Relaxed structures from a DFT study of Al(acac)I adsorbed on Al/Ir-terminated IrAl(110)

They can include metastable forms and reference structures, such as a clean host or a free molecule. Learned potentials proposed many of the starting structures, and made any amorphous part.

A slab (Al33C5H7IIr32O2), relaxed in rev-vdW-DF2 with the first 32 atoms held:
80
Lattice="10.4141 0 0 -3.4714 9.8185 0 0 0 25" pbc="T T F"
Ir 0.868 1.227 6
Al 3.471 1.227 6
Ir 6.075 1.227 6
Al 8.678 1.227 6
Al 0 3.682 6
Ir 2.603 3.682 6
Al 5.207 3.682 6
Ir 7.81 3.682 6
Ir -0.868 6.136 6
Al 1.736 6.136 6
Ir 4.339 6.136 6
Al 6.943 6.136 6
Al -1.736 8.591 6
Ir 0.868 8.591 6
Al 3.471 8.591 6
Ir 6.075 8.591 6
Al 0 0 8.126
Ir 2.603 0 8.126
Al 5.207 0 8.126
Ir 7.81 0 8.126
Ir -0.868 2.455 8.126
Al 1.736 2.455 8.126
Ir 4.339 2.455 8.126
Al 6.943 2.455 8.126
Al -1.736 4.909 8.126
Ir 0.868 4.909 8.126
Al 3.471 4.909 8.126
Ir 6.075 4.909 8.126
Ir -2.603 7.364 8.126
Al 0 7.364 8.126
Ir 2.603 7.364 8.126
Al 5.207 7.364 8.126
Ir 0.891 1.213 10.216
Ir 6.068 1.231 10.192
Ir 2.575 3.699 10.193
Al 5.201 3.684 10.25
Ir 7.819 3.68 10.209
Ir -0.864 6.137 10.239
Ir 4.339 6.134 10.188
Ir 0.848 8.606 10.232
Al 3.487 8.604 10.241
Ir 6.092 8.575 10.185
Al 3.474 1.239 10.286
Al 8.676 1.213 10.259
Al -0.006 3.691 10.295
Al 1.733 6.137 10.304
Al 6.932 6.107 10.256
Al -1.726 8.592 10.298
Ir 2.695 7.415 12.249
Ir 9.54 2.4 12.259
Ir 4.364 2.49 12.264
Ir 6.057 4.878 12.267
Ir 7.785 7.352 12.302
Ir 4.336 9.804 12.273
Al 1.75 2.469 12.429
Ir 0.908 4.878 12.386
Ir -0.839 9.817 12.376
Al 5.243 0.035 12.497
Al 6.944 2.427 12.51
Al 3.484 4.932 12.481
Al 0.114 7.354 12.536
Al 6.898 9.775 12.471
Al 8.639 4.881 12.611
Al 5.252 7.366 12.563
C 0.254 5.488 14.39
O -0.046 6.938 14.373
Al -1.788 7.505 14.555
H -0.798 3.623 14.838
C -0.972 4.705 14.821
H 2.257 5.903 15.129
I 2.331 0.19 15.187
C 1.381 5.3 15.406
H 1.677 4.244 15.472
H 6.413 4.306 15.555
C 8.371 5.133 15.603
O 8.083 6.406 15.845
H 7.679 3.121 16.009
C 7.356 4.164 16.116
H 1.024 5.631 16.399
H 7.141 4.383 17.172

A slab (Al33C5H7IIr32O2), relaxed in rev-vdW-DF2 with the first 32 atoms held:
80
Lattice="10.4141 0 0 -3.4714 9.8185 0 0 0 25" pbc="T T F"
Ir 0.868 1.227 6
Al 3.471 1.227 6
Ir 6.075 1.227 6
Al 8.678 1.227 6
Al 0 3.682 6
Ir 2.603 3.682 6
Al 5.207 3.682 6
Ir 7.81 3.682 6
Ir -0.868 6.136 6
Al 1.736 6.136 6
Ir 4.339 6.136 6
Al 6.943 6.136 6
Al -1.736 8.591 6
Ir 0.868 8.591 6
Al 3.471 8.591 6
Ir 6.075 8.591 6
Al 0 0 8.126
Ir 2.603 0 8.126
Al 5.207 0 8.126
Ir 7.81 0 8.126
Ir -0.868 2.455 8.126
Al 1.736 2.455 8.126
Ir 4.339 2.455 8.126
Al 6.943 2.455 8.126
Al -1.736 4.909 8.126
Ir 0.868 4.909 8.126
Al 3.471 4.909 8.126
Ir 6.075 4.909 8.126
Ir -2.603 7.364 8.126
Al 0 7.364 8.126
Ir 2.603 7.364 8.126
Al 5.207 7.364 8.126
Ir 0.861 1.231 10.184
Al 3.48 1.245 10.237
Ir 6.083 1.218 10.19
Al 8.672 1.209 10.247
Ir 2.572 3.705 10.205
Ir 7.819 3.684 10.202
Ir 4.32 6.16 10.215
Ir 0.888 8.579 10.217
Ir 6.08 8.575 10.194
Al -0.008 3.678 10.295
Al 5.212 3.682 10.269
Ir -0.851 6.113 10.251
Al 1.741 6.131 10.323
Al 6.939 6.126 10.266
Al -1.748 8.595 10.267
Al 3.478 8.58 10.318
Ir 2.601 0.078 12.228
Ir 7.837 0.021 12.29
Ir 4.358 2.423 12.264
Ir 9.511 2.399 12.254
Ir 6.115 4.897 12.274
Ir 7.779 7.38 12.324
Al -0.037 7.454 12.335
Al 3.575 4.852 12.445
Ir 2.584 7.261 12.443
Al 5.266 0.008 12.458
Al 1.753 2.41 12.492
Al 6.933 2.455 12.546
Ir 0.991 4.775 12.466
Al 5.2 7.377 12.546
Al 6.951 9.788 12.545
Al -1.73 4.892 12.689
O 0.148 7.653 14.18
C 1.486 7.094 14.364
O -1.149 5.304 14.509
C 1.355 5.612 14.5
C 0.179 4.796 14.556
Al -1.596 7.112 14.559
H -0.506 2.789 14.998
H 2.231 5.146 14.966
H 1.213 3.083 15.401
C 0.21 3.533 15.381
H 2.237 8.846 15.389
C 2.151 7.763 15.552
H 3.163 7.361 15.706
H -0.085 3.792 16.413
H 1.552 7.591 16.464
I -2.369 7.855 16.83

A slab (Al33C5H7IIr32O2), relaxed in rev-vdW-DF2 with the first 32 atoms held:
80
Lattice="10.4141 0 0 -3.4714 9.8185 0 0 0 25" pbc="T T F"
Ir 0.868 1.227 6
Al 3.471 1.227 6
Ir 6.075 1.227 6
Al 8.678 1.227 6
Al 0 3.682 6
Ir 2.603 3.682 6
Al 5.207 3.682 6
Ir 7.81 3.682 6
Ir -0.868 6.136 6
Al 1.736 6.136 6
Ir 4.339 6.136 6
Al 6.943 6.136 6
Al -1.736 8.591 6
Ir 0.868 8.591 6
Al 3.471 8.591 6
Ir 6.075 8.591 6
Al 0 0 8.126
Ir 2.603 0 8.126
Al 5.207 0 8.126
Ir 7.81 0 8.126
Ir -0.868 2.455 8.126
Al 1.736 2.455 8.126
Ir 4.339 2.455 8.126
Al 6.943 2.455 8.126
Al -1.736 4.909 8.126
Ir 0.868 4.909 8.126
Al 3.471 4.909 8.126
Ir 6.075 4.909 8.126
Ir -2.603 7.364 8.126
Al 0 7.364 8.126
Ir 2.603 7.364 8.126
Al 5.207 7.364 8.126
Ir 0.848 1.238 10.198
Ir 6.074 1.226 10.2
Ir 2.582 3.701 10.22
Ir 7.829 3.665 10.199
Ir -0.843 6.122 10.22
Ir 4.336 6.139 10.196
Ir 0.873 8.588 10.195
Ir 6.075 8.588 10.199
Al 3.47 1.228 10.278
Al 8.661 1.202 10.273
Al 0.009 3.694 10.291
Al 5.21 3.683 10.271
Al 1.744 6.148 10.309
Al 6.945 6.133 10.279
Al -1.734 8.592 10.27
Al 3.473 8.592 10.27
Ir 9.54 2.445 12.331
Ir 4.344 2.467 12.283
Ir 6.066 4.905 12.278
Ir -2.591 7.37 12.284
Ir 2.633 7.403 12.293
Ir -0.866 9.808 12.276
Ir 4.325 9.796 12.292
Ir 0.868 4.907 12.388
Al 0.005 -0.001 12.48
Al 5.2 0.02 12.533
Al 1.75 2.409 12.455
Al 6.943 2.457 12.497
Al 3.492 4.928 12.489
Al 8.632 4.904 12.461
Al 0.013 7.388 12.486
Al 5.23 7.361 12.535
Al -0.776 2.488 14.713
I 0.701 4.703 15.209
H 7.275 8.261 15.498
H 5.567 1.726 15.635
O -0.009 1.121 15.656
O 8.118 2.543 15.722
C 9.693 0.157 16.161
C 7.59 1.458 16.211
C 8.312 0.269 16.388
C 6.964 8.717 16.458
C 6.144 1.554 16.562
H 4.314 9.221 16.784
H 6.36 7.994 17.017
H -2.525 8.952 17.004
H 5.77 0.651 17.057
H 5.976 2.435 17.199

A slab (Al33C5H7IIr32O2), relaxed in rev-vdW-DF2 with the first 32 atoms held:
80
Lattice="10.4141 0 0 -3.4714 9.8185 0 0 0 25" pbc="T T F"
Ir 0.868 1.227 6
Al 3.471 1.227 6
Ir 6.075 1.227 6
Al 8.678 1.227 6
Al 0 3.682 6
Ir 2.603 3.682 6
Al 5.207 3.682 6
Ir 7.81 3.682 6
Ir -0.868 6.136 6
Al 1.736 6.136 6
Ir 4.339 6.136 6
Al 6.943 6.136 6
Al -1.736 8.591 6
Ir 0.868 8.591 6
Al 3.471 8.591 6
Ir 6.075 8.591 6
Al 0 0 8.126
Ir 2.603 0 8.126
Al 5.207 0 8.126
Ir 7.81 0 8.126
Ir -0.868 2.455 8.126
Al 1.736 2.455 8.126
Ir 4.339 2.455 8.126
Al 6.943 2.455 8.126
Al -1.736 4.909 8.126
Ir 0.868 4.909 8.126
Al 3.471 4.909 8.126
Ir 6.075 4.909 8.126
Ir -2.603 7.364 8.126
Al 0 7.364 8.126
Ir 2.603 7.364 8.126
Al 5.207 7.364 8.126
Ir 0.847 1.246 10.22
Ir 6.093 1.211 10.199
Ir 2.6 3.685 10.196
Ir 7.835 3.668 10.22
Ir -0.863 6.134 10.196
Ir 4.339 6.133 10.199
Ir 0.866 8.59 10.199
Ir 6.054 8.602 10.198
Al 3.473 1.229 10.27
Al 8.687 1.239 10.291
Al 0.008 3.693 10.309
Al 5.209 3.679 10.279
Al 1.737 6.138 10.269
Al 6.944 6.138 10.27
Al -1.738 8.592 10.278
Al 3.454 8.566 10.273
Ir 2.608 0.012 12.283
Ir 4.33 2.45 12.278
Ir 0.897 4.949 12.293
Ir 6.086 4.917 12.283
Ir 2.589 7.342 12.292
Ir 7.811 7.353 12.277
Ir 4.332 9.809 12.33
Ir 9.546 2.452 12.388
Al 5.207 0.003 12.493
Al 1.756 2.474 12.488
Al 6.895 2.45 12.46
Al -1.723 4.934 12.486
Al 3.494 4.907 12.534
Al -0.008 7.384 12.533
Al 5.211 7.364 12.484
Al 6.957 9.773 12.457
Al 7.881 0.048 14.713
I 9.385 2.244 15.209
H 5.414 5.806 15.522
H 0.308 9.199 15.602
O 6.352 0.149 15.707
O 5.131 8.487 15.67
C 4.387 7.543 16.169
C 2.32 8.901 16.198
C 3.009 7.693 16.386
C 5.094 6.267 16.477
C 0.874 9.038 16.538
H 2.455 6.843 16.78
H 4.462 5.556 17.022
H 6.013 6.477 17.043
H 0.477 8.155 17.05
H 4.193 0.119 17.152

A slab (Al33C5H7IIr32O2), relaxed in rev-vdW-DF2 with the first 32 atoms held:
80
Lattice="10.4141 0 0 -3.4714 9.8185 0 0 0 25" pbc="T T F"
Ir 0.868 1.227 6
Al 3.471 1.227 6
Ir 6.075 1.227 6
Al 8.678 1.227 6
Al 0 3.682 6
Ir 2.603 3.682 6
Al 5.207 3.682 6
Ir 7.81 3.682 6
Ir -0.868 6.136 6
Al 1.736 6.136 6
Ir 4.339 6.136 6
Al 6.943 6.136 6
Al -1.736 8.591 6
Ir 0.868 8.591 6
Al 3.471 8.591 6
Ir 6.075 8.591 6
Al 0 0 8.126
Ir 2.603 0 8.126
Al 5.207 0 8.126
Ir 7.81 0 8.126
Ir -0.868 2.455 8.126
Al 1.736 2.455 8.126
Ir 4.339 2.455 8.126
Al 6.943 2.455 8.126
Al -1.736 4.909 8.126
Ir 0.868 4.909 8.126
Al 3.471 4.909 8.126
Ir 6.075 4.909 8.126
Ir -2.603 7.364 8.126
Al 0 7.364 8.126
Ir 2.603 7.364 8.126
Al 5.207 7.364 8.126
Ir 6.068 1.232 10.185
Ir 2.603 3.674 10.202
Al 5.221 3.693 10.247
Ir 7.826 3.683 10.194
Ir -0.897 6.147 10.215
Ir 4.35 6.131 10.19
Ir 0.835 8.613 10.205
Al 3.457 8.577 10.237
Ir 6.092 8.576 10.217
Ir 0.895 1.219 10.251
Al 3.472 1.236 10.296
Al 8.67 1.238 10.266
Al 0.008 3.689 10.266
Al 1.736 6.132 10.27
Al 6.955 6.134 10.318
Al -1.73 8.588 10.323
Ir 4.264 9.795 12.228
Al 10.316 0.006 12.334
Ir 4.379 2.506 12.255
Ir 9.518 2.48 12.323
Ir 0.891 4.876 12.274
Ir 6.063 4.877 12.29
Ir 2.639 7.357 12.264
Al 0.087 7.285 12.445
Ir -2.514 7.416 12.441
Al 6.972 2.456 12.545
Al 3.465 4.919 12.546
Al 8.662 4.911 12.546
Al 5.218 7.305 12.457
Ir -0.702 9.748 12.466
Al 1.782 9.817 12.493
Al 1.752 2.454 12.69
O 6.717 9.582 14.179
C -2.727 8.505 14.362
O 1.554 1.768 14.511
C -1.374 9.122 14.501
C 2.475 0.685 14.556
Al -0.3 1.588 14.558
H 4.139 1.998 15.006
H -0.643 8.452 14.967
H 4.434 0.278 15.404
C 3.675 1.074 15.384
H 6.282 7.214 15.382
C 7.276 7.653 15.547
H 7.989 6.831 15.702
H 3.329 1.262 16.416
H 7.237 8.274 16.461
I 9.148 2.07 16.825
